Relaxed surfaces of Zn3OF4 (Cmcm)

Miller indices refer to the conventional cell with roughly a = 3.8 Å, b = 10.2 Å, c = 10.3 Å. A slab's termination, or an adsorbate's site, needn't be the most stable one. Unless it was free, the lattice is the bulk crystal's, which may come from another functional.

A (001) slab (16 F, 4 O and 12 Zn atoms), relaxed in r2SCAN+rVV10:
32
Lattice="3.8388 0 0 1.9194 5.0649 0 0 0 33.006" pbc="T T F"
F 3.839 3.659 7.198
F 3.839 0.831 7.41
Zn 1.919 4.051 7.622
Zn 3.839 2.107 8.878
O 1.919 2.755 9.022
F 3.839 0.602 10.295
Zn 1.919 3.695 10.738
F 3.839 3.255 10.985
F 1.919 1.805 12.024
Zn 3.839 1.385 12.253
F 1.919 4.484 12.62
O 3.839 2.334 13.983
Zn 1.919 3.002 14.002
F 1.919 4.454 15.388
Zn 3.839 1.361 15.682
F 1.919 1.811 15.955
F 3.839 3.254 17.051
Zn 1.919 3.704 17.324
F 3.839 0.611 17.618
Zn 3.839 2.063 19.004
O 1.919 2.731 19.023
F 3.839 0.581 20.386
Zn 1.919 3.68 20.753
F 3.839 3.26 20.982
F 1.919 1.81 22.021
Zn 3.839 1.37 22.268
F 1.919 4.463 22.711
O 3.839 2.31 23.984
Zn 1.919 2.958 24.128
Zn 3.839 1.013 25.384
F 1.919 4.234 25.596
F 1.919 1.405 25.808

A (110) slab (24 F, 6 O and 18 Zn atoms), relaxed in r2SCAN+rVV10:
48
Lattice="5.4164 0 0 0 10.0762 0 0 0 23.4231" pbc="T T F"
F 1.498 5.773 6.993
F 1.498 9.341 6.993
O 2.141 2.519 7.639
Zn 2.869 0.776 7.706
Zn 2.869 4.262 7.706
F 3.791 6.181 7.779
Zn 2.354 7.557 7.781
F 3.791 8.934 7.779
F 4.825 1.089 8.202
F 4.825 3.95 8.202
Zn 0.178 5.819 8.556
Zn 0.178 9.296 8.556
Zn 0.669 2.519 8.882
O 0.93 7.557 9.09
F 1.833 0.333 9.359
F 1.833 4.705 9.359
F 5.079 5.593 10.53
F 5.079 9.521 10.53
O 0.561 2.519 10.86
Zn 0.762 7.557 11.072
Zn 1.41 0.785 11.253
Zn 1.41 4.253 11.253
F 2.099 6.175 11.637
F 2.099 8.939 11.637
F 3.292 1.137 11.786
F 3.292 3.901 11.786
Zn 3.982 5.824 12.17
Zn 3.982 9.291 12.17
Zn 4.629 2.519 12.351
O 4.83 7.557 12.563
F 0.312 0.555 12.893
F 0.312 4.483 12.893
F 3.558 5.371 14.064
F 3.558 9.743 14.064
O 4.461 2.519 14.333
Zn 4.722 7.557 14.542
Zn 5.213 0.781 14.867
Zn 5.213 4.258 14.867
F 0.566 6.127 15.222
F 0.566 8.988 15.222
F 1.6 1.143 15.644
Zn 3.037 2.519 15.642
F 1.6 3.895 15.644
Zn 2.522 5.814 15.718
Zn 2.522 9.301 15.718
O 3.25 7.557 15.784
F 3.894 0.735 16.43
F 3.894 4.303 16.43

A (100) slab (48 F, 12 O and 36 Zn atoms), relaxed in r2SCAN+rVV10:
96
Lattice="10.0762 0 0 0 10.1298 0 0 0 23.537" pbc="T T F"
F 6.17 0.496 6.727
F 8.944 0.496 6.727
F 1.132 9.634 6.727
F 3.906 9.634 6.727
F 5.773 2.952 6.882
F 9.341 2.952 6.882
F 0.735 7.178 6.882
F 4.303 7.178 6.882
Zn 0.766 1.493 6.991
Zn 4.272 1.493 6.991
Zn 5.804 8.636 6.991
Zn 9.31 8.636 6.991
O 2.519 2.174 7.203
O 7.557 7.956 7.203
Zn 7.557 1.803 7.314
Zn 2.519 8.327 7.314
Zn 5.831 3.674 8.809
Zn 9.284 3.674 8.809
F 1.1 4.448 8.785
F 3.938 4.448 8.785
F 6.139 5.682 8.785
F 8.976 5.682 8.785
Zn 0.793 6.456 8.809
Zn 4.246 6.456 8.809
F 0.34 1.731 8.922
F 4.698 1.731 8.922
Zn 2.519 3.001 8.937
Zn 7.557 7.129 8.937
F 5.378 8.399 8.922
F 9.736 8.399 8.922
O 7.557 2.743 9.001
O 2.519 7.387 9.001
Zn 0.784 1.368 10.818
Zn 4.255 1.368 10.818
O 2.519 2.311 10.781
F 5.577 3.28 10.795
F 9.538 3.28 10.795
F 0.539 6.849 10.795
F 4.499 6.849 10.795
O 7.557 7.819 10.781
Zn 5.822 8.761 10.818
Zn 9.293 8.761 10.818
F 6.187 0.591 10.879
F 8.927 0.591 10.879
Zn 7.557 2.065 10.874
Zn 2.519 8.065 10.874
F 1.149 9.539 10.879
F 3.889 9.539 10.879
F 0.539 1.785 12.742
F 4.499 1.785 12.742
Zn 2.519 3 12.663
Zn 5.822 3.697 12.719
Zn 9.293 3.697 12.719
F 1.149 4.474 12.659
F 3.889 4.474 12.659
F 6.187 5.656 12.659
F 8.927 5.656 12.659
Zn 0.784 6.433 12.719
Zn 4.255 6.433 12.719
Zn 7.557 7.13 12.663
F 5.577 8.345 12.742
F 9.538 8.345 12.742
O 7.557 2.754 12.756
O 2.519 7.376 12.756
O 2.519 2.322 14.537
O 7.557 7.807 14.537
Zn 7.557 2.064 14.6
F 5.378 3.334 14.615
F 9.736 3.334 14.615
F 0.34 6.796 14.615
F 4.698 6.796 14.615
Zn 2.519 8.065 14.6
Zn 0.793 1.391 14.728
Zn 4.246 1.391 14.728
Zn 5.831 8.739 14.728
Zn 9.284 8.739 14.728
F 6.139 0.617 14.752
F 8.976 0.617 14.752
F 1.1 9.513 14.752
F 3.938 9.513 14.752
Zn 2.519 3.262 16.223
Zn 7.557 6.867 16.223
O 7.557 2.891 16.334
O 2.519 7.239 16.334
Zn 5.804 3.572 16.546
Zn 9.31 3.572 16.546
Zn 0.766 6.558 16.546
Zn 4.272 6.558 16.546
F 0.735 2.113 16.655
F 4.303 2.113 16.655
F 5.773 8.017 16.655
F 9.341 8.017 16.655
F 1.132 4.569 16.81
F 3.906 4.569 16.81
F 6.17 5.561 16.81
F 8.944 5.561 16.81

A (021) slab (24 F, 6 O and 18 Zn atoms), relaxed in r2SCAN+rVV10:
48
Lattice="3.8388 0 0 1.9194 11.2776 0 0 0 27.4422" pbc="T T F"
F 1.919 8.109 7.129
F 3.839 0.7 7.522
Zn 1.919 9.934 7.812
F 1.919 2.88 8.07
Zn 1.919 0.964 8.254
O 3.839 10.279 8.332
Zn 1.919 6.891 8.613
F 3.839 7.197 8.887
F 1.919 8.792 9.767
Zn 1.919 3.597 9.871
O 1.919 5.577 10.028
Zn 3.839 9.229 9.992
F 1.919 1.52 10.214
F 3.839 3.632 10.505
Zn 3.839 5.848 10.732
F 3.839 7.748 11.467
F 3.839 10.354 11.582
Zn 1.919 1.01 12.142
F 1.919 3.273 12.307
O 3.839 1.287 12.741
F 3.839 5.289 12.667
Zn 3.839 3.24 12.835
Zn 3.839 8.923 13.096
F 1.919 9.357 13.311
F 3.839 11.02 14.132
Zn 3.839 0.176 14.347
Zn 3.839 5.858 14.608
O 3.839 7.811 14.701
F 3.839 3.809 14.775
F 1.919 5.826 15.135
Zn 1.919 8.089 15.3
F 1.919 10.023 15.86
F 3.839 1.35 15.975
Zn 3.839 3.251 16.71
F 3.839 5.467 16.937
F 1.919 7.579 17.228
O 1.919 3.522 17.415
Zn 1.919 11.148 17.45
Zn 1.919 5.501 17.572
F 1.919 0.306 17.675
F 3.839 1.902 18.555
Zn 1.919 2.208 18.829
O 1.919 10.098 19.111
Zn 1.919 8.135 19.188
F 1.919 6.219 19.373
Zn 3.839 10.443 19.63
F 3.839 8.398 19.92
F 1.919 0.99 20.313

A (110) slab (40 F, 10 O and 30 Zn atoms), relaxed in r2SCAN+rVV10 with the first 32 atoms held:
80
Lattice="5.4164 0 0 0 10.0762 0 0 0 30.6025" pbc="T T F"
F 3.263 1.125 11.927
F 3.263 3.913 11.927
Zn 3.974 5.848 12.196
Zn 3.974 9.267 12.196
Zn 4.623 2.519 12.442
O 4.876 7.557 12.538
F 0.319 0.543 12.863
F 0.319 4.495 12.863
F 3.712 5.581 14.149
F 3.712 9.533 14.149
O 4.572 2.519 14.475
Zn 4.824 7.557 14.571
Zn 0.057 0.809 14.817
Zn 0.057 4.229 14.817
F 0.768 6.163 15.086
F 0.768 8.951 15.086
F 1.903 1.125 15.516
F 1.903 3.913 15.516
Zn 2.613 5.848 15.786
Zn 2.613 9.267 15.786
Zn 3.263 2.519 16.032
O 3.515 7.557 16.127
F 4.375 0.543 16.453
F 4.375 4.495 16.453
F 2.352 5.581 17.739
F 2.352 9.533 17.739
O 3.211 2.519 18.065
Zn 3.464 7.557 18.16
Zn 4.113 0.809 18.407
Zn 4.113 4.229 18.407
F 4.824 6.163 18.676
F 4.824 8.951 18.676
F 1.463 5.77 7.003
F 1.463 9.344 7.003
O 2.106 2.519 7.648
Zn 2.839 0.776 7.699
Zn 2.839 4.262 7.699
F 3.763 6.181 7.771
Zn 2.324 7.557 7.78
F 3.763 8.933 7.771
F 4.796 1.092 8.2
F 4.796 3.946 8.2
Zn 0.142 5.816 8.569
Zn 0.142 9.298 8.569
Zn 0.634 2.519 8.896
O 0.901 7.557 9.092
F 1.825 0.331 9.363
F 1.825 4.707 9.363
F 5.045 5.559 10.529
F 5.045 9.555 10.529
O 0.537 2.519 10.882
Zn 0.766 7.557 11.062
Zn 1.42 0.797 11.242
Zn 1.42 4.242 11.242
F 2.107 6.173 11.622
F 2.107 8.942 11.622
F 0.564 1.135 18.981
F 0.564 3.903 18.981
Zn 1.251 5.835 19.361
Zn 1.251 9.28 19.361
Zn 1.904 2.519 19.541
O 2.134 7.557 19.721
F 3.042 0.521 20.073
F 3.042 4.517 20.073
F 0.846 5.369 21.239
F 0.846 9.746 21.239
O 1.769 2.519 21.51
Zn 2.037 7.557 21.707
Zn 2.528 0.778 22.034
Zn 2.528 4.26 22.034
F 3.291 6.13 22.403
F 3.291 8.985 22.403
F 4.324 1.143 22.831
Zn 0.346 2.519 22.822
F 4.324 3.895 22.831
Zn 5.248 5.814 22.904
Zn 5.248 9.3 22.904
O 0.564 7.557 22.954
F 1.208 0.732 23.6
F 1.208 4.306 23.6
